Relaxed structures: amorphous SiO2/HfO2 with an oxide layer of 75% Al and 25% Ta

Each slab has the added oxide between SiO2 below and HfO2 above. Learned potentials melted, quenched and relaxed it. DFT then relaxed only its middle, for up to 12 steps.

A slab (Al6Hf24O110Si24Ta2), relaxed in r2SCAN:
166
Lattice="10.5 0 0 0 10.5 0 0 0 29" pbc="T T F"
O 4.05 3.231 5.338
O 6.595 4.036 5.41
O 1.349 4.02 5.59
O 7.47 6.649 5.601
O 6.12 1.372 5.747
O 3.249 5.728 5.821
O 5.039 7.69 5.756
Si 5.555 2.891 5.923
O 9.084 4.483 6.009
O 6.96 9.418 5.957
Si 2.902 4.169 6.07
Si 7.578 5.099 6.175
Si 6.583 7.89 6.237
O 8.576 0.774 6.429
Si 0.034 3.964 6.575
Si 3.808 7.034 6.585
Si 7.029 0.372 6.684
O 2.605 8.134 6.694
O 0.534 10.145 6.927
O 0.008 2.388 6.963
Si 9.966 0.881 7.239
O 5.448 2.96 7.529
Si 1.488 8.949 7.58
O 2.979 3.756 7.662
O 6.995 5.216 7.71
O 0.316 5.029 7.766
O 6.71 7.757 7.861
O 4.504 6.445 7.959
O 0.514 7.755 8.136
O 6.599 0.377 8.308
Si 6.077 6.374 8.428
Si 4.164 3.02 8.486
O 2.411 9.719 8.666
O 9.461 0.794 8.769
Si 0.559 6.25 8.777
O 3.743 1.508 8.894
Si 2.62 0.544 9.578
O 1.995 6.21 9.571
O 1.282 1.418 9.741
Si 6.461 0.718 9.844
O 4.534 3.81 9.769
O 9.787 6.193 9.763
O 6.043 5.949 9.976
Si 10.231 1.23 10.176
O 3.881 8.059 10.327
O 7.115 1.994 10.486
O 5.674 10.116 10.614
O 9.598 2.614 10.687
Si 5.133 4.875 10.791
Si 2.92 6.812 10.78
O 3.179 0.026 10.987
O 8.27 4.593 11.217
Si 9.074 6.029 11.211
Si 4.287 9.357 11.238
O 10.05 0.237 11.409
Si 8.2 3.009 11.414
O 3.864 5.656 11.42
O 7.963 7.09 11.585
O 5.627 3.99 12.009
O 2.081 7.253 12.033
O 10.264 6.217 12.315
O 4.466 8.975 12.738
O 0.487 8.941 12.796
Si 0.75 7.367 12.923
O 7.964 2.644 12.95
Si 0.089 10.496 12.969
Al 7.317 7.166 13.197
O 1.292 1.062 13.298
O 6.97 8.887 13.301
O 6.027 6.049 13.578
Ta 4.775 4.599 13.745
O 3.265 3.062 13.764
O 6.257 0.95 13.977
O 9.39 10.49 14.035
Si 2.524 1.702 14.266
Si 7.021 2.297 14.263
O 3.618 0.458 14.443
O 8.759 7.501 14.364
Hf 5.432 9.707 14.366
O 1.037 7.079 14.479
Al 8.276 9.239 14.478
O 5.928 3.467 14.641
O 3.657 5.715 14.751
O 10.155 4.551 15.21
O 7.953 2.31 15.585
O 4.095 8.838 15.639
Hf 2.774 7.255 15.728
O 1.969 1.522 15.824
Hf 9.805 6.386 15.758
O 7.101 9.311 15.779
Al 8.791 3.811 15.929
O 7.909 5.35 16.007
Al 2.992 10.281 16.02
O 1.86 8.961 16.557
O 1.177 6.339 16.789
O 3.536 0.513 17.529
O 3.454 6.715 17.578
O 9.04 7.042 17.619
O 6.11 0.329 17.68
O 8.636 0.256 17.726
O 8.766 3.565 17.68
O 6.227 3.745 17.748
O 0.895 3.756 17.748
O 6.249 7.269 17.7
O 3.317 3.811 17.758
Hf 7.209 9.123 17.87
Hf 1.984 1.988 17.986
Hf 7.286 1.964 18.03
Hf 7.284 5.561 17.951
O 1.074 0.193 18.176
Ta 2.011 5.296 18.161
Al 1.742 9.09 18.329
Hf 9.883 0.126 19.243
Hf 4.648 0.288 19.178
Hf 4.735 3.735 19.212
Hf 4.687 7.251 19.166
O 0.333 8.561 19.181
Hf 9.947 3.748 19.273
O 0.491 5.659 19.329
O 5.718 5.523 19.443
Al 9.691 7.18 19.381
O 5.694 9.027 19.356
O 0.453 2.037 19.465
O 5.778 1.986 19.485
O 3.129 8.939 19.461
O 3.217 1.969 19.645
O 8.485 5.527 19.638
O 8.415 8.885 19.604
O 8.447 1.989 19.684
O 3.176 5.485 19.717
O 4.332 0.223 21.314
O 9.58 0.224 21.308
O 4.329 3.719 21.315
O 9.579 3.72 21.31
O 4.327 7.217 21.309
O 9.576 7.219 21.303
O 1.802 0.222 21.508
O 7.049 0.218 21.505
O 1.799 3.72 21.509
O 7.048 3.717 21.508
O 1.795 7.22 21.498
O 7.047 7.219 21.497
Hf 2.916 1.972 21.799
Hf 8.164 1.969 21.792
Hf 2.913 5.471 21.793
Hf 8.163 5.469 21.787
Hf 2.913 8.969 21.79
Hf 8.163 8.969 21.785
Hf 0.326 0.219 22.895
Hf 5.577 0.216 22.899
Hf 0.324 3.72 22.898
Hf 5.576 3.718 22.9
Hf 0.324 7.219 22.89
Hf 5.576 7.217 22.893
O 1.469 1.97 23.322
O 4.278 1.972 23.279
O 6.721 1.966 23.319
O 9.527 1.972 23.27
O 1.468 5.472 23.316
O 4.277 5.472 23.27
O 6.721 5.47 23.314
O 9.525 5.475 23.266
O 1.47 8.966 23.315
O 4.279 8.968 23.265
O 6.722 8.965 23.315
O 9.528 8.97 23.26

A slab (Al6Hf24O110Si24Ta2), relaxed in r2SCAN:
166
Lattice="10.5 0 0 0 10.5 0 0 0 29" pbc="T T F"
O 5.556 5.339 5.491
O 2.915 6.08 5.518
O 3.831 10.454 5.53
O 4.749 7.971 5.611
O 6.627 9.704 5.634
O 1.243 9.675 5.765
O 7.293 3.114 6.043
Si 4.431 6.442 5.996
O 9.223 9.119 6.033
O 0.517 7.113 6.15
Si 5.069 9.499 6.07
O 1.045 4.351 6.151
Si 2.395 0.167 6.328
O 1.891 1.73 6.383
Si 1.555 5.878 6.407
O 9.864 2.401 6.454
Si 6.113 4.17 6.489
Si 0.204 8.68 6.541
Si 7.862 9.688 6.711
Si 0.844 2.901 6.888
Si 8.362 2.306 7.02
O 4.822 3.277 6.961
O 8.015 0.734 7.199
O 4.457 6.346 7.61
O 5.171 9.845 7.669
O 6.718 4.893 7.828
O 2.683 10.059 7.815
O 7.599 8.615 7.926
O 1.917 5.953 7.988
O 0.293 8.938 8.148
Si 4.509 2.993 8.541
O 8.348 3.036 8.491
O 0.941 3.118 8.501
O 3.85 1.557 8.74
Si 3.371 5.82 8.673
Si 4.021 10.445 8.65
Si 7.117 3.914 9.072
O 3.652 4.265 9.09
O 5.891 2.907 9.371
Si 7.55 8.481 9.528
Si 10.442 8.633 9.698
O 9.024 7.891 9.906
O 3.645 6.712 9.975
Si 0.579 3.442 10.068
O 7.461 10.009 10.096
O 4.202 9.964 10.191
O 0.302 5.04 10.276
O 6.45 7.607 10.297
O 10.374 10.119 10.328
O 7.411 4.725 10.418
O 9.963 2.32 10.47
O 0.979 7.631 10.454
Si 10.043 0.893 11.247
O 1.675 3.245 11.267
Si 0.874 6.224 11.265
O 3.464 1.618 11.508
O 4.942 4.944 11.535
Si 3.861 6.159 11.474
Si 4.415 0.33 11.571
O 5.953 0.822 11.745
Si 7.296 10.409 11.657
Si 6.561 4.825 11.803
O 2.342 5.863 11.933
Al 6.364 7.62 12.044
O 8.648 0.724 12.067
O 0.833 0.965 12.234
Si 2.076 2.003 12.209
O 4.528 7.329 12.451
O 6.946 3.486 12.643
O 10.43 6.404 12.565
O 7.051 9.112 12.59
O 7.015 6.116 12.664
O 3.959 10.078 12.916
O 9.481 4.292 13.681
O 2.34 2.143 13.826
Si 10.35 5.64 13.986
Ta 7.937 3.36 14.252
Al 4.17 7.349 14.268
Al 4.588 10.194 14.493
O 1.255 5.216 14.673
O 4.808 5.842 14.761
O 5.244 8.622 14.821
O 8.468 1.741 14.867
O 2.675 7.652 15.106
O 6.083 3.386 15.182
O 9.89 6.706 15.164
O 5.96 0.454 15.272
O 0.356 0.644 15.527
Ta 1.978 1.474 15.549
O 3.35 0.141 15.726
O 8.142 4.493 15.844
Hf 6.212 5.443 15.949
Al 6.627 9.161 15.911
O 7.115 7.335 16.006
Hf 1.43 6.591 16.086
Al 9.189 0.753 16.166
Al 5.989 1.94 16.164
O 8.274 9.761 16.29
O 2.342 3.111 16.354
Hf 8.86 7.1 17.023
O 0.288 7.992 17.232
O 7.268 2.152 17.347
O 4.726 1.926 17.488
O 9.809 1.985 17.5
O 4.99 4.999 17.479
O 5.588 9.327 17.464
O 10.043 5.329 17.589
O 2.278 5.579 17.743
O 2.045 0.995 17.849
Hf 3.453 3.71 17.887
Hf 8.619 3.718 17.855
O 7.51 5.619 17.918
Hf 3.752 10.287 17.903
O 8.245 8.105 18.644
O 2.595 8.896 18.637
Hf 0.651 1.829 19.038
Hf 0.825 5.203 19.134
Hf 0.7 8.777 19.052
Hf 6.235 1.815 19.167
O 2.012 3.445 19.228
Hf 6.055 5.274 19.235
Hf 6.597 8.938 19.213
O 7.344 0.247 19.441
O 7.351 3.568 19.424
O 10.403 0.046 19.609
O 4.715 0.22 19.609
O 4.768 3.614 19.63
O 10.022 3.604 19.558
O 5.391 7.129 19.628
O 0.068 7.009 19.721
O 0.873 1.837 21.302
O 6.123 1.837 21.3
O 0.875 5.337 21.305
O 6.125 5.338 21.302
O 0.878 8.832 21.307
O 6.125 8.835 21.303
O 3.597 1.845 21.496
O 8.846 1.836 21.495
O 3.595 5.347 21.498
O 8.847 5.34 21.498
O 3.597 8.842 21.498
O 8.849 8.836 21.498
Hf 4.712 0.093 21.784
Hf 9.963 0.087 21.785
Hf 4.712 3.595 21.784
Hf 9.962 3.588 21.785
Hf 4.714 7.094 21.787
Hf 9.966 7.088 21.79
Hf 2.127 1.843 22.886
Hf 7.374 1.836 22.885
Hf 2.126 5.343 22.89
Hf 7.377 5.337 22.887
Hf 2.129 8.841 22.891
Hf 7.378 8.836 22.887
O 0.831 0.093 23.26
O 3.273 0.094 23.309
O 6.079 0.091 23.259
O 8.522 0.087 23.309
O 0.831 3.593 23.26
O 3.273 3.595 23.311
O 6.08 3.591 23.259
O 8.522 3.585 23.308
O 0.835 7.088 23.266
O 3.278 7.095 23.317
O 6.085 7.089 23.261
O 8.527 7.089 23.315

A slab (Al6Hf24O110Si24Ta2), relaxed in r2SCAN:
166
Lattice="10.5 0 0 0 10.5 0 0 0 29" pbc="T T F"
O 7.792 6.409 5.437
O 5.131 6.697 5.545
O 9.318 0.576 5.55
O 4.4 3.028 5.627
O 6.5 4.325 5.59
O 0.735 9.336 5.574
O 9.634 3.344 5.721
O 1.735 3.892 5.812
O 2.828 7.731 5.834
O 7.236 1.981 5.875
O 10.344 5.91 5.928
Si 6.416 5.857 6.011
Si 8.843 1.992 6.211
Si 5.953 2.95 6.192
O 9.013 8.357 6.19
Si 0.259 4.372 6.331
Si 9.833 9.723 6.287
Si 9.035 6.769 6.392
Si 2.049 9.017 6.432
Si 3.193 3.701 6.54
O 2.794 10.474 6.539
Si 3.943 6.858 6.647
O 3.531 5.275 7.021
O 6.294 5.914 7.641
O 3.059 2.506 7.662
O 9.304 1.963 7.78
O 5.747 2.725 7.781
Si 2.815 0.906 7.892
O 4.352 7.884 7.884
O 1.593 8.544 7.914
O 9.842 10.011 7.887
O 0.318 4.396 7.959
O 8.743 6.346 7.965
Si 10.226 0.905 8.614
O 1.346 0.961 8.583
Si 7.461 5.685 8.743
O 3.918 0.04 8.777
O 7.516 4.09 9.06
Si 4.312 8.973 9.106
Si 6.264 3.045 9.307
O 1.618 6.347 9.301
Si 0.759 4.981 9.375
Si 1.663 7.96 9.406
O 5.826 8.964 9.693
O 7.103 6.572 10.042
O 9.707 1.01 10.106
O 1.632 3.841 10.128
O 5.037 3.76 10.132
O 3.086 8.427 10.057
O 0.383 8.537 10.199
O 6.728 1.796 10.273
O 9.983 5.273 10.345
Si 6.772 8.048 10.651
O 8.23 8.734 10.95
Si 9.796 8.611 11.393
Si 9.9 1.128 11.687
Si 1.642 3.478 11.704
Si 4.79 3.859 11.747
Si 6.833 1.658 11.936
O 0.678 2.156 11.928
Si 10.032 5.543 11.946
O 5.833 7.852 11.947
O 3.23 3.381 12.121
O 10.004 7.182 12.186
O 10.166 10.046 12.17
O 8.472 1.657 12.299
O 5.017 5.359 12.273
O 5.967 2.968 12.443
O 0.927 4.761 12.51
O 6.17 0.434 12.74
O 8.812 4.854 12.689
Si 5.611 6.679 13.032
O 3.514 9.777 13.271
O 6.988 6.573 13.823
Al 4.955 0.107 13.978
O 4.447 7.021 14.124
Al 8.304 5.561 14.174
O 0.92 8.474 14.2
Ta 1.973 9.996 14.234
O 0.868 1.015 14.252
O 4.035 1.463 14.585
O 9.922 6.013 14.883
O 9.851 3.406 15.29
Al 0.68 4.662 15.305
Al 0.535 7.263 15.345
Al 3.7 2.804 15.534
O 1.881 6.113 15.462
O 5.378 9.68 15.486
O 2.074 3.574 15.629
O 7.686 4.748 15.61
Hf 10.072 1.412 15.682
O 4.782 4.231 15.661
Hf 3.938 6.12 15.73
O 2.321 9.856 16.04
O 9.459 10.065 16.108
O 8.471 2.024 16.944
Ta 8.65 3.983 16.908
O 5.753 6.304 17.017
O 0.241 7.651 17.141
O 0.175 4.71 17.226
O 3.559 7.607 17.231
O 0.649 1.928 17.282
O 3.574 2.346 17.308
Hf 5.311 9.129 17.295
Al 5.413 4.553 17.457
O 7.215 8.417 17.613
O 6.835 3.55 17.715
O 3.586 4.905 17.653
Hf 1.935 3.638 17.792
Hf 1.993 8.945 17.776
Hf 9.087 9.152 17.795
O 5.798 0.441 18.123
O 8.618 5.468 18.324
O 3.544 9.929 18.476
O 0.48 9.94 18.582
Hf 7.198 1.785 18.765
Hf 0.064 6.274 18.847
Hf 6.943 6.679 18.83
O 8.616 0.227 18.903
Hf 3.949 1.309 18.94
Hf 3.698 6.388 19.041
Hf 10.431 1.293 19.057
O 1.728 5.164 19.201
O 5.483 5.291 19.234
O 1.942 2.303 19.413
O 9.003 2.723 19.437
O 1.896 7.671 19.391
O 9.042 7.716 19.394
O 5.281 7.871 19.386
O 5.41 2.517 19.528
O 0.157 1.364 21.089
O 3.654 1.365 21.089
O 7.155 1.365 21.09
O 0.157 6.615 21.081
O 3.657 6.616 21.081
O 7.158 6.616 21.082
O 0.157 3.891 21.279
O 3.654 3.89 21.276
O 7.155 3.892 21.278
O 0.156 9.142 21.278
O 3.662 9.144 21.277
O 7.16 9.145 21.275
Hf 1.905 2.773 21.571
Hf 5.404 2.776 21.568
Hf 8.905 2.776 21.57
Hf 1.909 8.028 21.561
Hf 5.41 8.028 21.562
Hf 8.907 8.027 21.564
Hf 0.157 0.111 22.672
Hf 3.659 0.111 22.671
Hf 7.159 0.111 22.672
Hf 0.158 5.363 22.666
Hf 3.656 5.364 22.664
Hf 7.157 5.364 22.666
O 1.904 1.404 23.047
O 5.402 1.408 23.044
O 8.909 1.406 23.044
O 1.905 6.656 23.034
O 5.407 6.659 23.036
O 8.909 6.657 23.038
O 1.907 4.214 23.096
O 5.404 4.218 23.09
O 8.906 4.216 23.093
O 1.91 9.462 23.091
O 5.412 9.464 23.093
O 8.905 9.463 23.096

A slab (Al6Hf24O110Si24Ta2), relaxed in r2SCAN:
166
Lattice="10.5 0 0 0 10.5 0 0 0 29" pbc="T T F"
O 3.676 7.601 5.343
O 3.082 10.198 5.476
O 2.122 2.226 5.639
O 2.661 4.949 5.633
O 5.307 5.463 5.558
O 0.123 4.007 5.835
O 5.762 9.239 5.849
Si 3.829 6.07 5.94
Si 4.127 9.036 6.022
O 0.396 0.261 6.067
O 7.866 4.524 6.092
O 7.292 7.121 6.083
O 8.358 9.813 6.146
Si 1.979 0.696 6.215
O 8.884 2.026 6.192
Si 1.704 3.715 6.196
Si 6.698 5.622 6.439
Si 9.169 3.607 6.517
Si 7.172 8.71 6.516
Si 9.377 0.523 6.645
O 3.804 6.419 7.523
O 4.008 9.13 7.638
O 2.336 0.606 7.81
O 1.901 3.538 7.799
O 6.119 5.39 7.991
O 9.402 3.874 8.102
O 7.287 8.563 8.149
O 9.405 0.626 8.272
O 8.967 6.445 8.386
Si 3.455 10.267 8.634
Si 4.685 5.792 8.714
Si 9.754 5.168 9.007
Si 2.066 4.383 9.149
O 0.86 5.498 9.059
Si 8.414 7.812 9.06
O 4.608 0.813 9.157
O 3.635 4.748 9.378
O 9.536 8.905 9.541
Si 9.515 0.034 9.748
O 5.038 6.888 9.813
O 2.664 9.402 9.755
O 0.332 0.724 10.422
O 1.752 3.471 10.448
O 7.619 7.338 10.381
O 5.905 9.296 10.353
Si 5.147 0.187 10.64
O 9.322 4.912 10.563
Si 6.085 7.72 10.719
O 8.361 0.522 10.758
O 6.046 1.277 11.368
Si 2.75 9.206 11.354
O 3.973 10.235 11.709
O 2.779 7.644 11.79
Si 0.71 0.657 11.986
Si 7.513 1.033 12.04
Si 1.649 3.431 12.032
Si 9.706 5 12.145
O 1.448 9.755 12.134
O 5.819 7.368 12.222
O 0.339 6.185 12.369
O 1.789 1.871 12.52
O 0.119 3.67 12.538
O 7.851 2.442 12.745
O 2.652 4.423 12.842
O 10.062 0.925 13.066
O 8.383 4.907 13.088
O 7.501 10.265 13.106
O 5.731 4.053 13.153
Ta 2.036 6.644 13.301
Si 7.264 3.74 13.562
Al 5.36 7.188 13.813
Al 4.201 4.388 13.901
O 3.862 6.186 13.965
Al 0.444 1.902 14.221
O 2.205 8.389 14.188
O 5.745 1.148 14.291
O 5.507 8.883 14.426
Si 6.526 10.253 14.385
O 6.256 6.107 14.842
O 1.454 0.661 14.927
O 1.084 6.175 14.876
O 7.345 3.477 15.196
O 3.944 3.337 15.307
O 0.223 3.094 15.409
O 8.514 7.338 15.401
Al 4.674 1.734 15.504
Ta 2.225 9.658 15.587
O 3.954 0.135 15.819
Si 7.188 6.617 16.007
O 6.964 10.044 15.967
Hf 10.288 6.958 16.101
Al 5.228 9.175 16.239
O 0.595 8.769 16.319
O 3.633 8.332 16.504
O 6.303 7.711 16.869
O 5.377 2.12 17.131
Hf 7.124 3.495 17.159
O 7.709 5.561 17.154
Hf 0.463 3.519 17.279
O 2.162 2.33 17.438
O 10.184 5.465 17.369
O 9.014 2.923 17.639
O 2.201 4.874 17.564
O 5.456 4.721 17.656
O 1.935 10.203 17.678
Hf 3.771 3.583 17.781
O 9.233 10.389 17.759
Hf 7.603 9.077 17.977
O 5.406 9.747 17.985
O 9.424 7.887 18.092
Al 0.271 9.235 18.122
Hf 3.374 8.812 18.415
O 1.54 7.844 18.65
O 7.12 2.192 18.97
Hf 8.965 6.063 19.049
Hf 5.519 0.995 19.113
Hf 9.027 1.348 19.131
Hf 2.003 1.178 19.157
O 0.338 2.323 19.184
Hf 2.121 6.012 19.215
Hf 5.737 6.084 19.158
O 4.028 7.191 19.239
O 7.26 7.434 19.242
O 3.877 2.197 19.288
O 3.805 4.788 19.634
O 7.362 10.259 19.606
O 7.392 4.884 19.653
O 0.296 5.212 19.717
O 0.379 10.218 19.668
O 3.698 10.27 19.728
O 2.081 0.899 21.298
O 5.581 0.902 21.293
O 9.072 0.901 21.295
O 2.083 6.151 21.303
O 5.585 6.154 21.305
O 9.074 6.152 21.306
O 2.085 3.622 21.492
O 5.582 3.625 21.497
O 9.08 3.625 21.494
O 2.084 8.872 21.494
O 5.587 8.871 21.497
O 9.083 8.871 21.494
Hf 0.334 4.739 21.784
Hf 3.834 4.738 21.785
Hf 7.332 4.742 21.788
Hf 0.333 9.987 21.78
Hf 3.836 9.986 21.778
Hf 7.333 9.988 21.778
Hf 2.083 2.149 22.881
Hf 5.582 2.148 22.881
Hf 9.079 2.151 22.881
Hf 2.084 7.402 22.886
Hf 5.585 7.401 22.891
Hf 9.083 7.402 22.89
O 0.326 0.854 23.251
O 3.835 0.852 23.251
O 7.328 0.855 23.253
O 0.334 3.295 23.304
O 3.831 3.294 23.311
O 7.331 3.297 23.311
O 0.334 6.105 23.258
O 3.834 6.104 23.26
O 7.331 6.105 23.268
O 0.334 8.547 23.309
O 3.834 8.546 23.309
O 7.336 8.55 23.313

A slab (Al6Hf24O110Si24Ta2), relaxed in r2SCAN:
166
Lattice="10.5 0 0 0 10.5 0 0 0 29" pbc="T T F"
O 2.317 4.683 5.277
O 10.159 4.002 5.439
O 4.77 3.497 5.47
O 4.715 6.122 5.547
O 7.372 3.883 5.829
Si 3.841 4.795 5.869
O 1.594 2.268 6.05
Si 1.159 3.825 6.065
O 6.919 7.622 6.081
O 6.469 1.469 6.302
O 2.811 0.039 6.423
Si 6.066 3.047 6.353
Si 8.874 3.632 6.391
O 8.157 9.908 6.423
Si 5.41 7.195 6.557
O 4.389 8.449 6.625
O 8.982 2.022 6.684
O 9.612 7.793 6.837
Si 7.846 0.887 6.98
Si 8.081 8.376 6.965
Si 2.26 1.358 7.199
Si 3.17 9.232 7.316
O 3.602 4.779 7.468
O 1.856 8.238 7.483
O 1.033 4.197 7.652
O 8.996 4.578 7.713
O 5.712 3.369 7.925
O 3.384 2.216 8.011
Si 0.318 7.854 7.958
O 5.585 6.609 8.072
O 1.217 0.791 8.302
Si 4.162 3.597 8.411
O 7.567 8.204 8.524
O 7.768 0.681 8.565
Si 10.361 4.846 8.566
O 0.245 6.421 8.732
O 3.718 9.927 8.692
O 10.392 9.069 8.934
Si 6.41 7.366 9.232
Si 0.514 10.475 9.521
O 4.037 3.901 9.982
O 10.322 4.146 9.989
O 5.405 8.323 10.033
Si 8.174 1.012 10.098
Si 4.074 9.228 10.123
O 9.712 0.64 10.19
O 7.139 6.341 10.214
O 1.53 0.092 10.769
O 8.173 2.499 10.775
O 2.939 8.299 10.787
O 7.117 0.164 11.022
O 4.415 10.431 11.122
O 5.541 2.21 11.351
Si 4.163 3.186 11.42
Al 9.774 3.775 11.575
Si 5.734 0.546 11.762
Si 7.553 6.195 11.762
O 2.897 2.417 11.931
O 7.966 4.63 11.882
Al 1.543 1.303 11.998
Al 7.042 3.152 11.976
O 0.943 7.331 12.094
O 8.823 7.056 12.222
Si 2.482 7.716 12.224
O 0.109 2.339 12.434
O 4.883 4.276 12.411
O 3.449 6.438 12.519
O 6.175 6.537 12.567
O 10.434 4.972 12.685
Si 10.255 6.54 12.878
Si 4.817 5.79 13.024
O 5.701 0.392 13.326
O 2.696 8.704 13.504
O 1.507 0.515 13.639
O 7.207 2.672 13.573
Al 6.082 1.714 14.401
O 10.293 7.028 14.426
Hf 0.042 1.977 14.498
Si 2.167 9.822 14.542
O 4.871 5.779 14.65
O 9.364 0.542 15.008
O 7.614 6.317 15.043
O 4.649 2.48 15.075
O 9.584 3.363 15.334
O 3.484 10.472 15.313
O 5.513 8.5 15.469
O 6.846 0.968 15.807
Ta 5.987 6.779 15.811
O 1.303 9.232 15.799
O 8.145 8.941 15.86
Si 8.185 0.024 15.95
O 1.467 1.848 16.023
Hf 9.167 7.207 15.995
Hf 3.494 1.867 16.427
Al 4.483 9.506 16.397
Al 9.208 3.883 16.901
O 9.891 5.522 17.004
O 4.976 6.289 17.396
O 5.058 0.3 17.459
O 8.318 0.449 17.544
O 7.602 3.483 17.491
O 7.467 6.595 17.52
O 3.601 8.637 17.623
O 2.581 3.325 17.748
Hf 1.404 8.86 17.788
O 2.617 0.349 17.887
O 5.171 3.216 17.87
O 1.986 6.841 17.948
O 9.968 8.054 17.88
Hf 6.56 1.688 17.994
O 10.342 3.261 18.134
Hf 1.101 1.739 18.218
Hf 6.364 4.979 18.308
Hf 0.999 5.099 18.346
O 0.218 10.498 18.742
Hf 3.736 6.985 19.152
Hf 8.791 6.859 19.275
Ta 3.952 10.193 19.338
Hf 3.783 3.389 19.449
Hf 8.84 10.352 19.408
O 4.795 1.444 19.595
O 4.869 5.193 19.622
O 7.558 1.409 19.714
O 10.35 5.768 19.675
O 4.993 8.7 19.651
O 2.451 5.102 19.782
O 7.558 5.345 19.811
O 7.926 8.677 19.777
O 2.374 8.844 19.757
O 2.162 1.97 19.869
O 3.559 3.47 21.471
O 8.81 3.467 21.474
O 3.555 6.977 21.469
O 8.807 6.966 21.473
O 3.561 10.468 21.467
O 8.813 10.461 21.475
O 1.034 3.47 21.663
O 6.287 3.468 21.668
O 1.031 6.971 21.663
O 6.282 6.968 21.665
O 1.036 10.469 21.662
O 6.287 10.468 21.668
Hf 2.152 1.719 21.952
Hf 7.402 1.717 21.961
Hf 2.148 5.222 21.954
Hf 7.399 5.22 21.959
Hf 2.151 8.72 21.951
Hf 7.4 8.718 21.958
Hf 4.815 3.467 23.055
Hf 10.066 3.467 23.056
Hf 4.811 6.97 23.053
Hf 10.064 6.968 23.055
Hf 4.814 10.467 23.053
Hf 10.069 10.465 23.054
O 3.523 1.721 23.424
O 8.775 1.72 23.43
O 3.519 5.224 23.424
O 8.773 5.22 23.429
O 3.522 8.725 23.425
O 8.773 8.717 23.431
O 0.716 1.717 23.476
O 5.963 1.717 23.481
O 0.713 5.219 23.478
O 5.96 5.219 23.481
O 0.715 8.719 23.478
O 5.962 8.716 23.481
